Relaxed structures from a DFT study of an O vacancy near the interface of amorphous SiO2 on amorphous InGaZnO4

They can include metastable forms and reference structures, such as a clean host or a free molecule. Learned potentials proposed many of the starting structures, and made any amorphous part.

A periodic cell (Ga20In20O149Si35Zn20, charge +1, net moment 1 μB), relaxed in HSE06:
244
Lattice="11 0 0 0 11 0 0 0 26.3236" pbc="T T T"
Si 9.308 10.104 0.082
O 4.74 10.323 0.063
O 7.617 9.974 0.189
O 9.745 0.571 0.416
O 6.7 1.899 0.413
O 1.56 7.501 0.538
Zn 8.826 2.169 0.579
O 4.642 3.768 0.569
Zn 0.44 5.815 0.556
Ga 6.266 0.161 0.747
O 2.166 2.513 0.74
In 5.389 5.804 0.908
O 2.114 10.446 0.857
O 9.537 6.064 0.977
O 6.634 7.468 1.114
O 10.008 9.07 1.152
In 8.615 7.622 1.828
Ga 0.932 8.76 1.9
Zn 3.006 3.878 1.989
In 1.927 1.031 2.224
O 9.049 3.245 2.166
O 1.057 4.752 2.174
O 6.048 10.775 2.514
O 4.325 5.413 2.684
Ga 10.689 3.628 2.836
Zn 4.627 9.392 2.754
O 2.747 8.478 2.853
O 10.987 7.544 3.107
O 5.969 2.801 3.211
O 0.745 10.257 3.184
O 0.44 2.024 3.303
O 3.519 10.955 3.402
O 3.118 2.543 3.482
Zn 7.851 2.533 3.457
O 8.141 8.535 3.617
Ga 5.555 4.487 3.789
Zn 0.816 5.944 3.837
Zn 3.674 6.989 3.758
Zn 7.445 10.307 3.848
O 7.02 5.591 3.908
In 5.061 1.179 4.111
O 8.535 0.877 4.219
Ga 2.262 9.838 4.168
O 5.136 8.218 4.331
O 10.357 4.587 4.453
In 10.626 0.626 4.622
Zn 6.844 7.383 4.782
In 9.915 8.211 4.767
O 2.404 6.153 4.954
Ga 2.549 2.175 5.199
O 6.239 10.857 5.337
In 8.399 4.949 5.394
O 1.687 0.552 5.469
O 4.784 4.544 5.453
O 7.325 3.166 5.575
O 2.595 9.032 5.74
O 8.557 6.965 5.839
O 10.08 9.966 5.754
O 4.191 1.764 5.994
O 0.147 7.133 6.116
Zn 5.094 9.289 6.055
O 10.149 1.929 6.224
Zn 10.901 3.722 6.194
In 7.956 1.238 6.329
O 1.884 3.551 6.289
Ga 3.182 4.987 6.282
Ga 1.874 7.529 6.499
Ga 5.68 3.548 6.794
O 6.169 7.939 7.127
O 9.53 4.806 7.277
In 2.088 10.524 7.306
O 2.918 6.376 7.467
Ga 9.948 6.695 7.479
O 6.184 1.873 7.595
O 4.219 10.143 7.625
O 6.692 4.885 7.682
Zn 9.947 9.944 7.687
Ga 4.606 0.947 7.779
O 4.031 3.995 7.835
O 7.926 10.688 7.883
Ga 7.443 8.863 8.038
Zn 10.537 1.767 8.2
O 1.587 8.667 8.208
O 9.176 8.214 8.253
O 0.357 0.043 8.391
O 8.646 2.196 8.353
Ga 2.516 3.157 8.415
O 2.865 1.349 8.496
Zn 5.664 6.473 8.478
Ga 8.04 3.955 8.585
O 0.709 3.301 8.82
O 0.286 6.265 8.806
Ga 7.126 1.202 9.27
In 2.211 7.021 9.389
Ga 10.79 4.712 9.587
O 5.211 0.594 9.674
O 4.263 7.432 9.653
O 6.808 8.871 9.785
O 6.904 3.061 9.903
O 8.978 4.899 9.906
In 4.755 9.504 9.861
Zn 0.942 9.643 9.943
O 3.326 3.318 10.401
Zn 5.286 3.838 10.503
O 6.19 5.739 10.451
O 2.835 10.129 10.703
In 3.126 1.173 10.791
O 10.295 10.229 10.762
O 7.849 0.601 10.885
In 8.364 9.512 10.999
O 1.377 8.01 11.126
Ga 7.915 5.753 11.201
O 0.594 4.956 11.272
O 9.837 2.537 11.392
Ga 2.426 4.569 11.437
Zn 4.949 6.843 11.476
Ga 10.514 0.842 11.642
O 8.884 7.248 11.693
O 1.257 1.461 11.818
In 7.821 2.568 11.803
O 4.798 8.716 12.051
O 5.694 2.569 12.188
In 0.147 6.926 12.365
Zn 10.726 3.77 12.625
O 7.628 4.569 12.582
In 2.736 8.989 12.696
O 3.607 1.138 12.883
O 7.612 9.474 12.947
O 4.556 5.671 13.039
O 9.948 0.062 13.302
O 2.385 4.335 13.256
Si 5.085 1.594 13.392
O 2.238 6.977 13.402
O 5.938 0.221 13.566
O 10.312 5.477 13.614
Zn 8.494 7.854 13.596
Ga 5.757 9.288 13.566
O 10.425 8.415 13.652
Zn 7.919 0.217 13.755
O 1.359 10.24 13.788
In 1.758 1.47 13.903
In 6.013 4.259 13.912
Si 3.116 5.685 13.869
O 8.254 2.094 13.977
O 10.919 2.604 14.137
Si 10.793 9.913 14.103
O 6.565 7.766 14.443
O 4.056 9.29 14.507
O 5.112 2.582 14.636
Si 9.506 2.531 14.94
Si 9.784 5.451 15.148
O 8.644 6.635 15.305
O 3.398 5.615 15.448
O 9.129 4.019 15.465
O 6.367 5.304 15.558
Si 6.994 6.742 15.631
O 10.287 10.051 15.643
O 2.191 1.851 15.806
O 0.01 5.719 16.136
Si 4.057 9.678 16.096
O 9.708 1.552 16.199
O 5.361 10.618 16.26
O 7.864 10.795 16.475
Si 9.467 0.021 16.647
O 2.728 10.427 16.594
O 4.358 3.722 17.02
Si 3.579 5.113 16.987
O 4.294 8.413 17.044
Si 2.462 0.963 17.099
O 6.72 7.366 17.087
Si 6.476 0.202 17.252
O 6.272 1.798 17.396
O 2.08 4.973 17.599
Si 0.56 5.517 17.634
Si 4.917 2.533 17.933
O 4.471 6.09 17.928
Si 5.3 7.469 17.876
O 3.748 1.42 17.985
O 1.216 0.997 18.122
O 9.924 10.756 18.156
O 0.529 6.995 18.292
O 10.589 4.528 18.473
O 6.423 10.533 18.72
Si 10.918 0.721 19.012
O 10.059 2.063 19.279
O 5.731 8.07 19.32
O 5.293 3.108 19.401
O 2.566 8.084 19.608
Si 1.113 7.379 19.734
Si 10.328 3.572 19.753
Si 5.835 9.599 19.895
O 4.304 9.944 20.304
O 0.327 0.034 20.402
O 3.095 4.038 20.459
O 0.132 8.41 20.493
O 1.284 6.028 20.588
O 0.637 3.512 20.684
Si 4.675 3.86 20.672
O 9.098 4.107 20.68
O 5.253 5.363 20.867
Si 3.302 8.811 20.861
Si 1.739 4.582 21.113
O 6.682 9.78 21.246
Si 0.595 9.737 21.31
O 4.035 7.657 21.741
O 2.156 9.566 21.712
O 4.951 3.012 22.015
Si 4.996 6.404 22.075
Si 8.807 3.969 22.266
O 6.455 6.96 22.442
O 7.524 3.04 22.529
O 1.885 4.724 22.708
O 10.789 9.864 22.681
O 8.882 8.052 22.833
Si 6.722 10.373 22.77
O 6.049 0.838 22.863
Si 6.094 2.434 22.99
O 10.139 3.426 22.999
O 8.531 5.419 22.99
O 8.301 10.614 23.076
Si 7.847 6.885 23.21
O 4.34 5.565 23.325
Si 9.409 9.494 23.386
O 6.069 9.38 23.841
Si 2.896 5.066 23.902
O 5.767 2.885 24.517
Si 10.55 3.457 24.568
O 2.349 6.352 24.742
O 0.717 2.377 24.844
O 2.949 3.705 24.797
O 7.585 6.926 24.821
O 9.675 9.448 24.971
O 2.953 0.925 25.144
O 2.813 9.101 25.102
O 10.875 4.949 25.158
O 9.118 3.196 25.319
Si 2.227 2.38 25.443
In 8.69 5.277 25.634
In 6.181 8.458 25.62
Si 2.748 7.586 25.716
Si 3.141 10.488 25.918
Si 5.939 3.216 26.087
O 4.302 7.287 26.179
O 6.866 4.556 26.312

A periodic cell (Ga20In20O149Si35Zn20), relaxed in HSE06:
244
Lattice="11 0 0 0 11 0 0 0 26.3236" pbc="T T T"
O 4.739 10.334 0.049
Si 9.294 10.092 0.083
O 7.602 9.978 0.177
O 9.731 0.566 0.384
O 6.695 1.903 0.41
O 1.555 7.506 0.545
Zn 8.825 2.165 0.597
O 4.631 3.773 0.563
Zn 0.438 5.818 0.577
Ga 6.258 0.167 0.747
O 2.165 2.513 0.743
In 5.385 5.808 0.924
O 2.12 10.457 0.86
O 9.536 6.068 0.994
O 6.652 7.456 1.112
O 9.987 9.07 1.163
In 8.622 7.611 1.884
Ga 0.935 8.75 1.933
Zn 3 3.885 2.008
In 1.936 1.031 2.236
O 9.046 3.255 2.166
O 1.06 4.755 2.175
O 6.049 10.78 2.509
O 4.327 5.419 2.688
Ga 10.69 3.634 2.841
Zn 4.626 9.398 2.776
O 2.726 8.484 2.869
O 10.96 7.534 3.106
O 5.969 2.826 3.192
O 0.743 10.254 3.193
O 0.43 2.02 3.284
O 3.525 10.95 3.411
O 3.117 2.528 3.471
Zn 7.854 2.556 3.483
O 8.138 8.538 3.656
Ga 5.571 4.51 3.799
Zn 3.668 7 3.783
Zn 7.452 10.317 3.849
O 7.02 5.634 3.935
Zn 0.815 5.95 3.872
In 5.064 1.202 4.102
O 8.545 0.884 4.208
Ga 2.258 9.854 4.198
O 5.13 8.23 4.322
O 10.356 4.596 4.447
In 10.632 0.636 4.629
In 9.932 8.226 4.79
O 2.409 6.141 4.942
Zn 6.838 7.406 4.886
Ga 2.554 2.177 5.206
O 6.245 10.879 5.321
O 4.783 4.551 5.449
In 8.41 4.96 5.402
O 1.697 0.545 5.466
O 7.348 3.175 5.531
O 2.598 9.033 5.761
O 10.075 9.984 5.764
O 8.606 6.964 5.863
O 4.201 1.775 5.982
Zn 5.085 9.324 6.032
O 0.181 7.157 6.126
O 10.151 1.94 6.222
O 1.87 3.568 6.222
Zn 10.913 3.736 6.205
In 7.968 1.256 6.329
Ga 3.162 4.98 6.274
Ga 1.887 7.558 6.598
Ga 5.668 3.56 6.788
O 6.228 7.955 7.02
O 9.536 4.799 7.271
In 2.125 10.527 7.335
O 2.96 6.369 7.464
Ga 9.966 6.7 7.481
O 6.212 1.91 7.564
O 4.249 10.172 7.6
O 6.705 4.896 7.653
Zn 9.962 9.969 7.704
Ga 4.644 0.97 7.783
O 4.029 3.982 7.821
O 7.944 10.708 7.876
Ga 7.462 8.879 7.997
Zn 10.571 1.786 8.195
O 9.191 8.235 8.244
O 1.672 8.641 8.267
O 0.387 0.053 8.379
O 8.67 2.194 8.367
Zn 5.674 6.488 8.44
O 2.899 1.348 8.502
Ga 2.562 3.168 8.534
Ga 8.04 3.952 8.576
O 0.725 3.325 8.806
O 0.283 6.285 8.794
Ga 7.172 1.184 9.294
In 2.306 6.899 9.472
O 5.313 0.584 9.629
Ga 10.79 4.738 9.591
O 4.36 7.51 9.564
O 6.836 8.871 9.738
O 6.907 3.052 9.895
O 8.962 4.907 9.89
In 4.785 9.537 9.856
Zn 0.969 9.59 9.943
O 3.312 3.281 10.407
O 6.176 5.713 10.431
Zn 5.268 3.808 10.498
O 2.87 10.158 10.699
O 10.297 10.209 10.702
In 3.058 1.197 10.834
O 7.913 0.601 10.936
In 8.398 9.442 10.956
Ga 7.897 5.761 11.18
O 1.381 8.05 11.169
Ga 2.488 4.827 11.263
O 0.54 4.973 11.278
O 9.858 2.546 11.387
Zn 4.911 6.831 11.414
Ga 10.462 0.82 11.596
O 8.87 7.251 11.674
O 1.212 1.396 11.846
In 7.847 2.632 11.791
O 4.788 8.703 12.042
O 5.702 2.571 12.182
In 0.169 6.898 12.374
Zn 10.862 3.736 12.616
O 7.611 4.604 12.586
In 2.728 8.984 12.685
O 3.596 1.157 12.908
O 7.584 9.44 12.882
O 2.409 4.409 13.1
O 4.593 5.751 13.08
O 9.938 0.03 13.268
Si 5.088 1.605 13.388
O 2.228 7.01 13.45
O 5.928 0.219 13.544
Zn 7.911 0.233 13.54
Ga 5.752 9.28 13.547
O 10.316 5.459 13.623
Zn 8.479 7.844 13.584
O 10.402 8.393 13.645
Si 3.115 5.698 13.833
O 1.345 10.215 13.818
In 1.734 1.415 13.916
O 8.261 2.084 13.94
In 5.987 4.291 13.901
Si 10.771 9.89 14.092
O 10.928 2.589 14.153
O 6.586 7.806 14.485
O 4.056 9.305 14.503
O 5.137 2.59 14.635
Si 9.495 2.515 14.92
Si 9.774 5.429 15.141
O 8.643 6.619 15.316
O 3.36 5.553 15.423
O 9.113 3.998 15.46
O 6.35 5.32 15.563
Si 6.999 6.746 15.646
O 10.255 10.036 15.628
O 2.201 1.839 15.809
O 10.993 5.688 16.146
Si 4.058 9.683 16.089
O 9.677 1.534 16.184
O 5.345 10.64 16.268
O 7.851 10.761 16.54
Si 9.448 0.004 16.639
O 2.726 10.417 16.61
O 4.356 3.714 17.027
Si 3.565 5.098 16.966
O 4.305 8.415 17.032
Si 2.469 0.958 17.104
O 6.726 7.349 17.117
Si 6.463 0.199 17.269
O 6.278 1.798 17.417
O 2.074 4.957 17.606
Si 0.551 5.495 17.634
Si 4.918 2.53 17.938
O 4.448 6.089 17.906
Si 5.291 7.46 17.871
O 3.752 1.414 17.995
O 1.228 1.007 18.135
O 9.949 10.741 18.14
O 0.514 6.974 18.295
O 10.588 4.507 18.487
O 6.376 10.536 18.742
Si 10.924 0.706 19.005
O 10.057 2.04 19.288
O 5.696 8.062 19.327
O 5.286 3.105 19.41
O 2.544 8.071 19.615
Si 1.092 7.362 19.735
Si 10.325 3.549 19.761
Si 5.801 9.589 19.905
O 4.273 9.932 20.329
O 0.329 0.013 20.395
O 3.083 4.03 20.475
O 0.108 8.391 20.496
O 1.265 6.015 20.594
O 0.628 3.496 20.703
Si 4.664 3.853 20.679
O 9.089 4.08 20.683
O 5.243 5.356 20.873
Si 3.277 8.791 20.872
Si 1.726 4.573 21.124
Si 0.573 9.719 21.311
O 6.656 9.768 21.254
O 4.013 7.638 21.75
O 2.129 9.536 21.729
O 4.943 3.003 22.021
Si 4.985 6.394 22.082
Si 8.796 3.954 22.269
O 6.441 6.956 22.443
O 7.517 3.019 22.534
O 1.872 4.731 22.718
O 10.762 9.86 22.677
O 8.867 8.042 22.826
Si 6.7 10.359 22.779
O 6.031 0.827 22.874
Si 6.084 2.424 22.999
O 10.128 3.423 23.011
O 8.514 5.411 22.969
O 8.279 10.6 23.084
Si 7.836 6.872 23.208
O 4.334 5.554 23.331
Si 9.389 9.481 23.391
O 6.051 9.362 23.846
Si 2.887 5.067 23.913
O 5.759 2.886 24.519
Si 10.539 3.464 24.581
O 2.939 3.704 24.799
O 2.35 6.357 24.75
O 7.581 6.912 24.817
O 0.707 2.383 24.852
O 9.659 9.424 24.973
O 2.942 0.928 25.136
O 2.808 9.104 25.106
O 10.866 4.957 25.164
O 9.11 3.203 25.334
Si 2.218 2.38 25.451
In 6.185 8.455 25.634
In 8.683 5.282 25.663
Si 2.745 7.592 25.728
Si 3.138 10.494 25.919
Si 5.93 3.22 26.092
O 4.3 7.294 26.19
O 6.856 4.559 26.314

A periodic cell (Ga20In20O149Si35Zn20), relaxed in HSE06:
244
Lattice="11 0 0 0 11 0 0 0 26.3236" pbc="T T T"
O 4.755 10.337 0.021
Si 9.308 10.095 0.077
O 7.616 9.984 0.165
O 9.747 0.567 0.389
O 6.706 1.912 0.413
O 1.555 7.511 0.538
Zn 8.836 2.166 0.589
O 4.638 3.782 0.568
Zn 0.441 5.819 0.582
Ga 6.269 0.172 0.73
O 2.166 2.521 0.732
O 2.141 10.468 0.846
In 5.386 5.819 0.927
O 9.537 6.07 0.989
O 6.656 7.465 1.106
O 9.994 9.067 1.157
In 8.625 7.614 1.878
Ga 0.928 8.74 1.936
Zn 2.999 3.886 1.999
In 1.927 1.031 2.218
O 9.048 3.256 2.159
O 1.059 4.759 2.188
O 6.039 10.789 2.489
O 4.31 5.431 2.686
Ga 10.686 3.637 2.846
Zn 4.608 9.406 2.751
O 2.705 8.483 2.87
O 10.954 7.52 3.103
O 5.967 2.844 3.181
O 0.732 10.257 3.175
O 0.433 2.025 3.285
O 3.125 2.516 3.449
O 3.513 10.946 3.4
Zn 7.842 2.554 3.459
O 8.143 8.553 3.646
Ga 5.554 4.52 3.795
Zn 3.654 7.008 3.782
Zn 7.442 10.329 3.828
O 7.003 5.646 3.918
Zn 0.806 5.94 3.893
In 5.039 1.221 4.072
O 8.536 0.896 4.197
Ga 2.241 9.864 4.197
O 5.121 8.244 4.291
O 10.327 4.596 4.446
In 10.62 0.64 4.622
Zn 6.838 7.431 4.845
In 9.943 8.216 4.788
O 2.393 6.178 4.973
Ga 2.523 2.181 5.182
O 6.226 10.906 5.287
O 4.762 4.56 5.441
In 8.388 4.964 5.375
O 1.684 0.54 5.453
O 7.308 3.185 5.55
O 10.091 9.976 5.742
O 8.605 6.968 5.845
O 2.591 9.047 5.763
O 4.178 1.785 5.962
Zn 5.077 9.373 5.985
O 1.799 3.606 6.093
O 10.13 1.911 6.239
Zn 10.861 3.714 6.226
O 0.207 7.169 6.151
In 7.946 1.26 6.32
Ga 3.123 4.947 6.261
Ga 1.94 7.544 6.607
Ga 5.624 3.537 6.777
O 6.193 7.978 6.957
O 9.469 4.803 7.262
In 2.082 10.512 7.333
O 3.183 6.423 7.428
Ga 9.964 6.686 7.471
O 6.162 1.887 7.572
O 4.245 10.157 7.599
O 6.577 4.906 7.69
Zn 9.901 9.962 7.67
Ga 4.574 0.975 7.769
O 3.925 3.931 7.769
O 7.918 10.672 7.817
Ga 7.438 8.833 8.001
Zn 5.31 6.504 8.056
Zn 10.521 1.753 8.238
O 9.176 8.207 8.243
O 8.614 2.213 8.341
O 1.727 8.597 8.293
O 0.339 10.998 8.388
O 2.829 1.304 8.466
Ga 2.542 3.127 8.645
Ga 7.983 3.987 8.574
O 0.326 6.218 8.731
O 0.691 3.305 8.807
Ga 7.103 1.215 9.256
In 2.282 6.85 9.525
O 5.22 0.611 9.644
Ga 10.78 4.73 9.619
O 4.409 7.46 9.596
O 6.827 8.906 9.74
In 4.78 9.529 9.785
O 6.887 3.069 9.907
O 8.935 4.926 9.884
Zn 0.95 9.572 9.955
O 3.364 3.196 10.402
Zn 5.252 3.77 10.571
O 6.118 5.656 10.727
O 2.926 10.102 10.744
O 10.33 10.242 10.79
O 7.815 0.571 10.852
In 3.138 1.137 10.884
In 8.398 9.499 10.964
O 1.361 8.036 11.167
Zn 2.481 4.746 11.332
O 0.479 5.016 11.309
Ga 7.914 5.724 11.257
O 9.852 2.468 11.38
Ga 4.761 6.708 11.367
Ga 10.601 0.816 11.743
O 8.862 7.24 11.69
In 7.846 2.514 11.782
O 1.302 1.493 11.891
O 4.78 8.468 12.068
O 5.745 2.551 12.236
In 0.141 6.902 12.389
Zn 10.611 3.822 12.574
O 7.745 4.498 12.628
In 2.698 8.928 12.723
O 7.585 9.436 12.888
O 3.63 1.188 12.964
O 4.548 5.661 13.058
O 9.955 0.022 13.348
O 2.409 4.209 13.307
Si 5.133 1.57 13.436
O 2.202 6.872 13.418
O 5.939 0.166 13.549
Ga 5.765 9.202 13.533
Zn 8.493 7.838 13.596
Zn 7.935 0.164 13.72
O 10.257 5.49 13.662
O 10.377 8.375 13.685
O 1.375 10.105 13.779
In 1.927 2.1 13.871
In 6.08 4.236 13.905
Si 3.09 5.591 13.882
O 8.248 2.046 13.988
O 10.878 2.68 14.112
Si 10.833 9.866 14.123
O 6.618 7.748 14.456
O 4.097 9.253 14.493
O 5.182 2.562 14.679
Si 9.492 2.521 14.94
Si 9.759 5.422 15.191
O 8.645 6.612 15.414
O 9.085 3.991 15.505
O 3.391 5.574 15.465
O 6.342 5.303 15.56
Si 7 6.726 15.662
O 10.321 10.011 15.671
O 2.19 1.994 15.846
Si 4.071 9.711 16.061
O 9.744 1.532 16.186
O 0.018 5.654 16.154
O 5.39 10.627 16.247
O 2.752 10.508 16.504
O 7.893 10.783 16.496
Si 9.502 0.002 16.64
Si 3.581 5.102 17.004
Si 2.478 1.02 17.063
O 4.407 3.741 17.062
O 6.676 7.374 17.099
O 4.263 8.47 17.062
Si 6.501 0.199 17.248
O 6.305 1.794 17.415
O 2.088 4.933 17.63
Si 0.572 5.492 17.646
Si 4.948 2.527 17.947
O 4.426 6.126 17.937
Si 5.258 7.5 17.876
O 3.769 1.426 17.975
O 1.245 0.999 18.109
O 9.951 10.753 18.16
O 0.555 6.982 18.282
O 10.592 4.531 18.506
O 6.419 10.533 18.721
Si 10.951 0.715 19
O 10.089 2.052 19.29
O 5.7 8.083 19.329
O 5.314 3.081 19.429
O 2.576 8.102 19.606
Si 1.132 7.379 19.722
Si 10.336 3.56 19.771
Si 5.828 9.61 19.898
O 4.304 9.962 20.334
O 0.366 0.026 20.39
O 3.099 4.011 20.469
O 0.142 8.4 20.486
O 1.319 6.03 20.577
O 0.638 3.52 20.714
Si 4.68 3.843 20.684
O 9.092 4.08 20.688
O 5.249 5.352 20.871
Si 3.308 8.814 20.869
Si 1.753 4.584 21.116
O 6.689 9.79 21.244
Si 0.603 9.729 21.304
O 4.039 7.652 21.74
O 2.156 9.548 21.73
O 4.952 3.006 22.034
Si 5.003 6.402 22.073
Si 8.806 3.96 22.274
O 6.465 6.956 22.423
O 7.526 3.028 22.545
O 1.898 4.748 22.709
O 10.782 9.865 22.665
O 8.887 8.048 22.825
Si 6.723 10.366 22.774
O 6.049 0.831 22.886
Si 6.095 2.428 23.009
O 10.139 3.428 23.011
O 8.53 5.416 22.978
O 8.301 10.608 23.084
Si 7.851 6.881 23.204
O 4.354 5.572 23.333
Si 9.412 9.488 23.385
O 6.073 9.357 23.829
Si 2.907 5.079 23.908
O 5.766 2.891 24.527
Si 10.551 3.469 24.579
O 2.362 6.365 24.747
O 0.719 2.389 24.841
O 2.953 3.714 24.793
O 7.587 6.922 24.811
O 9.684 9.434 24.968
O 2.957 0.94 25.122
O 2.814 9.11 25.096
O 10.877 4.961 25.166
O 9.12 3.207 25.331
Si 2.23 2.389 25.439
In 6.191 8.461 25.625
In 8.689 5.287 25.654
Si 2.748 7.601 25.725
Si 3.151 10.503 25.901
Si 5.938 3.23 26.098
O 4.302 7.306 26.195
O 6.862 4.57 26.317

A periodic cell (Ga20In20O149Si35Zn20, charge +1, net moment 1 μB), relaxed in HSE06:
244
Lattice="11 0 0 0 11 0 0 0 26.3236" pbc="T T T"
O 4.739 10.312 0.028
Si 9.299 10.079 0.087
O 7.609 9.973 0.193
O 9.763 0.545 0.398
O 6.706 1.893 0.416
Zn 8.837 2.138 0.53
O 1.548 7.497 0.533
O 4.644 3.76 0.563
Zn 0.442 5.808 0.555
Ga 6.247 0.157 0.728
O 2.151 2.512 0.726
O 2.116 10.449 0.84
In 5.38 5.798 0.909
O 9.54 6.045 0.988
O 6.653 7.439 1.096
O 9.988 9.05 1.164
In 8.617 7.59 1.863
Ga 0.892 8.738 1.912
Zn 2.983 3.873 1.981
O 9.038 3.243 2.101
In 1.882 1.024 2.197
O 1.041 4.752 2.182
O 5.992 10.794 2.491
O 4.279 5.424 2.669
Zn 4.558 9.41 2.731
Ga 10.656 3.637 2.82
O 2.662 8.481 2.865
O 10.918 7.524 3.106
O 5.934 2.837 3.188
O 0.684 10.26 3.167
O 0.412 2.035 3.296
Zn 7.801 2.522 3.338
O 3.1 2.513 3.442
O 3.463 10.946 3.392
O 8.101 8.543 3.624
Zn 3.619 6.998 3.747
Ga 5.509 4.512 3.789
Zn 7.394 10.318 3.815
O 6.961 5.635 3.904
Zn 0.766 5.934 3.853
In 4.984 1.219 4.066
O 8.479 0.908 4.161
Ga 2.193 9.863 4.176
O 5.076 8.243 4.285
O 10.267 4.6 4.417
In 10.562 0.641 4.6
Zn 6.792 7.428 4.794
In 9.889 8.218 4.776
O 2.338 6.206 4.968
Ga 2.451 2.183 5.155
O 6.182 10.905 5.287
O 4.705 4.557 5.43
In 8.333 4.955 5.36
O 1.608 0.547 5.455
O 7.22 3.199 5.599
O 9.979 9.992 5.724
O 8.54 6.973 5.848
O 2.558 9.077 5.754
O 4.092 1.754 5.957
Zn 5.022 9.365 5.983
O 1.732 3.621 6.055
O 10.054 1.914 6.226
Zn 10.796 3.715 6.185
Ga 3.065 4.944 6.24
O 0.145 7.2 6.164
In 7.879 1.26 6.273
Ga 1.902 7.549 6.523
Ga 5.581 3.546 6.775
O 6.099 7.976 7.001
O 9.411 4.804 7.249
In 2.003 10.534 7.323
O 3.147 6.454 7.398
Ga 9.878 6.695 7.454
O 6.077 1.859 7.563
Zn 9.839 9.968 7.649
O 4.182 10.135 7.626
Ga 4.488 0.962 7.736
O 3.865 3.949 7.746
O 6.506 4.92 7.708
O 7.816 10.678 7.818
Zn 5.221 6.475 8.032
Ga 7.365 8.824 8.014
Zn 10.457 1.768 8.221
O 8.542 2.221 8.342
O 9.111 8.227 8.261
O 1.669 8.627 8.273
O 0.261 0.007 8.389
O 2.787 1.318 8.505
Ga 7.901 3.987 8.566
Ga 2.53 3.151 8.679
O 0.219 6.232 8.749
O 0.671 3.286 8.851
Ga 7.026 1.157 9.15
In 2.173 6.868 9.412
Ga 10.742 4.714 9.615
O 5.141 0.573 9.678
O 4.311 7.308 9.718
O 6.774 8.857 9.77
In 4.72 9.468 9.78
O 6.749 3.059 9.877
O 8.905 4.849 9.89
Zn 0.968 9.562 9.976
O 3.377 3.235 10.449
O 7.778 0.505 10.725
Zn 5.252 3.859 10.839
O 2.891 10.092 10.787
In 3.282 1.109 10.865
O 6.245 5.667 10.883
In 8.424 9.486 10.927
O 10.398 10.233 10.886
O 1.44 7.954 11.151
O 0.391 4.94 11.348
Ga 8.026 5.678 11.324
O 9.857 2.395 11.392
Ga 4.942 6.802 11.447
In 7.836 2.424 11.552
Zn 1.935 3.807 11.612
O 8.95 7.21 11.722
Ga 10.71 0.832 11.781
O 1.389 1.688 11.878
O 4.837 8.556 12.062
O 5.876 2.579 12.37
In 0.203 6.878 12.416
Zn 10.212 3.884 12.646
O 8.079 4.312 12.617
O 4.265 5.653 12.706
In 2.72 8.898 12.768
O 7.681 9.468 12.882
O 3.676 1.255 12.992
O 10.01 0.112 13.407
O 6.003 0.154 13.503
Si 5.184 1.556 13.489
O 2.33 4.13 13.482
O 2.121 6.885 13.511
Ga 5.825 9.243 13.524
Zn 8.577 7.879 13.602
O 10.278 5.55 13.735
O 10.456 8.434 13.677
O 1.418 10.218 13.738
Zn 7.998 0.174 13.769
Si 3.056 5.57 13.813
In 1.931 2.026 14.001
O 10.879 2.713 14.128
Si 10.888 9.919 14.137
O 8.259 2.053 14.228
In 6.822 3.709 14.326
O 6.654 7.757 14.382
O 4.139 9.268 14.49
O 5.325 2.403 14.821
Si 9.599 2.519 15.072
Si 9.79 5.479 15.253
O 6.366 5.301 15.387
O 3.511 5.582 15.373
O 8.654 6.642 15.436
O 9.083 4.021 15.539
Si 6.996 6.728 15.588
O 10.404 10.045 15.694
O 2.136 2.003 15.968
Si 4.125 9.718 16.064
O 0.037 5.672 16.205
O 5.474 10.598 16.239
O 9.883 1.553 16.313
O 2.815 10.538 16.487
O 7.975 10.822 16.497
Si 9.584 0.001 16.699
Si 3.643 5.093 16.916
O 4.478 3.732 17.019
O 6.652 7.351 17.021
Si 2.515 1.002 17.144
O 4.269 8.482 17.071
Si 6.564 0.196 17.256
O 6.363 1.793 17.424
O 2.15 4.916 17.544
Si 0.647 5.479 17.673
Si 5.001 2.537 17.945
O 4.455 6.111 17.887
Si 5.268 7.492 17.856
O 3.831 1.429 17.999
O 1.324 0.904 18.226
O 10.006 10.706 18.212
O 0.628 6.964 18.311
O 10.675 4.494 18.513
O 6.484 10.516 18.716
Si 10.989 0.676 19.075
O 10.132 2.027 19.294
O 5.753 8.065 19.296
O 5.371 3.113 19.413
O 2.632 8.086 19.631
Si 10.383 3.535 19.781
Si 1.192 7.36 19.757
Si 5.883 9.585 19.889
O 4.361 9.947 20.32
O 0.345 0.012 20.487
O 3.129 3.973 20.451
O 0.205 8.379 20.526
O 1.37 5.997 20.587
O 0.676 3.484 20.73
Si 4.711 3.84 20.678
O 9.127 4.069 20.67
O 5.25 5.355 20.877
Si 3.361 8.817 20.885
Si 1.794 4.547 21.122
O 6.74 9.755 21.235
Si 0.649 9.703 21.363
O 2.217 9.566 21.741
O 4.08 7.66 21.768
O 4.983 2.991 22.02
Si 5.026 6.395 22.091
Si 8.831 3.95 22.257
O 6.492 6.943 22.425
O 7.552 3.019 22.528
O 1.941 4.711 22.711
O 10.854 9.797 22.742
O 8.915 8.027 22.822
Si 6.777 10.351 22.76
O 6.096 0.814 22.858
Si 6.126 2.41 22.993
O 10.167 3.417 22.987
O 8.556 5.402 22.966
O 8.358 10.594 23.057
Si 7.878 6.864 23.201
O 4.382 5.564 23.352
Si 9.442 9.458 23.398
O 6.127 9.357 23.831
Si 2.933 5.06 23.917
O 5.787 2.861 24.516
Si 10.563 3.456 24.557
O 2.367 6.341 24.748
O 0.728 2.374 24.827
O 2.973 3.696 24.802
O 7.607 6.903 24.808
O 9.657 9.4 24.987
O 2.958 0.923 25.127
O 2.804 9.093 25.09
O 10.881 4.944 25.157
O 9.123 3.189 25.291
Si 2.234 2.375 25.432
In 8.694 5.263 25.647
In 6.203 8.44 25.616
Si 2.745 7.585 25.721
Si 3.137 10.483 25.9
Si 5.942 3.21 26.085
O 4.3 7.297 26.194
O 6.864 4.55 26.307
